Relaxed crystal structures

TaMo3 (Pm-3n), relaxed in r2SCAN:
{"group": "Pm-3n", "cell": {"a": 5.089}, "sites": [["Mo", "6c", 0.25, 0, 0.5], ["Ta", "2a", 0, 0, 0]]}
